Relaxed crystal structures

Mn2Ni5Si (Pbam), relaxed in r2SCAN:
{"group": "Pbam", "cell": {"a": 4.965, "b": 9.817, "c": 3.709}, "sites": [["Mn", "4g", 0.196, 0.1365, 0], ["Ni", "2b", 0, 0, 0.5], ["Ni", "4g", 0.1985, 0.3894, 0], ["Ni", "4h", 0.056, 0.745, 0.5], ["Si", "2d", 0, 0.5, 0.5]]}

Mn2Ni5Si (P4/mmm), relaxed in r2SCAN:
{"group": "P4/mmm", "cell": {"a": 3.627, "c": 6.78}, "sites": [["Si", "1a", 0, 0, 0], ["Ni", "1c", 0.5, 0.5, 0], ["Ni", "4i", 0, 0.5, 0.2365], ["Mn", "1b", 0, 0, 0.5], ["Mn", "1d", 0.5, 0.5, 0.5]]}

Ni2MnSb (Fm-3m), relaxed in r2SCAN:
{"group": "Fm-3m", "cell": {"a": 6.029}, "sites": [["Ni", "8c", 0.25, 0.25, 0.25], ["Mn", "4a", 0, 0, 0], ["Sb", "4b", 0.5, 0.5, 0.5]]}

Ni2MnIn (Fm-3m), relaxed in r2SCAN:
{"group": "Fm-3m", "cell": {"a": 6.027}, "sites": [["Ni", "8c", 0.25, 0.25, 0.25], ["Mn", "4a", 0, 0, 0], ["In", "4b", 0.5, 0.5, 0.5]]}

MnNiGa (P63/mmc), relaxed in r2SCAN:
{"group": "P6_3/mmc", "cell": {"a": 4.106, "c": 5.329}, "sites": [["Mn", "2a", 0, 0, 0], ["Ni", "2c", "1/3", "2/3", 0.25], ["Ga", "2d", "1/3", "2/3", 0.75]]}

Mn2Ni5Ge (Pbam), relaxed in r2SCAN:
{"group": "Pbam", "cell": {"a": 5.03, "b": 9.98, "c": 3.705}, "sites": [["Mn", "4g", 0.2057, 0.1354, 0], ["Ni", "2b", 0, 0, 0.5], ["Ni", "4g", 0.2148, 0.3833, 0], ["Ni", "4h", 0.0441, 0.7487, 0.5], ["Ge", "2d", 0, 0.5, 0.5]]}

Mn2Ni5Ge (P4/mmm), relaxed in r2SCAN:
{"group": "P4/mmm", "cell": {"a": 3.644, "c": 6.9}, "sites": [["Ge", "1a", 0, 0, 0], ["Ni", "1c", 0.5, 0.5, 0], ["Ni", "4i", 0, 0.5, 0.2437], ["Mn", "1b", 0, 0, 0.5], ["Mn", "1d", 0.5, 0.5, 0.5]]}
